Relaxed structures: P-6m2 MoP(10-10) on Fd-3m C(100)

5 cells of MoP(10-10) on 8 of C(100), with [2-423] along [001]; the film is strained by +0.1% and −1.4% in the plane and +0.4% along its normal. The learned potential PET-MAD placed the film on the substrate, for up to three pairs of terminations. DFT then relaxed up to 6 Å on each side of the interface, with the rest of the substrate held and the rest of the film rigid, and the same atoms of each slab alone.

The strained slab of P-6m2 MoP(10-10) alone (25 Mo and 25 P atoms), relaxed in r2SCAN+rVV10:
50
Lattice="5.0329 5.0329 0 -5.0329 5.0329 0 0 0 25.6" pbc="T T F"
P 0.497 1.521 6.774
P -2.523 2.528 6.773
P 1.504 4.541 6.773
P -1.516 5.547 6.773
P -0.509 8.567 6.773
Mo 2.511 2.527 7.81
Mo -0.509 3.534 7.81
Mo -3.529 4.541 7.81
Mo 3.517 5.547 7.81
Mo 0.498 6.554 7.81
P -0.006 0.011 9.621
P 1.001 3.031 9.621
P -2.019 4.037 9.621
P 2.007 6.051 9.621
P -1.012 7.057 9.621
Mo -1.012 2.024 10.565
Mo 3.014 4.037 10.565
Mo -0.006 5.044 10.565
Mo -3.026 6.051 10.565
Mo 1.001 8.064 10.565
P 0.498 1.521 12.421
P -2.522 2.528 12.421
P 1.504 4.541 12.421
P -1.516 5.547 12.421
P -0.509 8.567 12.421
Mo 2.51 2.528 13.362
Mo -0.51 3.534 13.362
Mo -3.529 4.541 13.362
Mo 3.517 5.548 13.362
Mo 0.497 6.554 13.362
P -0.008 0.012 15.227
P 0.998 3.031 15.227
P -2.022 4.038 15.227
P 2.005 6.051 15.227
P -1.015 7.058 15.227
Mo -1.014 2.024 16.161
Mo 3.012 4.037 16.161
Mo -0.008 5.043 16.161
Mo -3.027 6.05 16.161
Mo 0.999 8.063 16.161
P 0.497 1.521 18.062
P -2.523 2.528 18.062
P 1.503 4.541 18.062
P -1.517 5.547 18.062
P -0.51 8.567 18.062
Mo 2.51 2.528 18.786
Mo -0.509 3.535 18.786
Mo -3.529 4.542 18.786
Mo 3.517 5.548 18.786
Mo 0.497 6.555 18.786
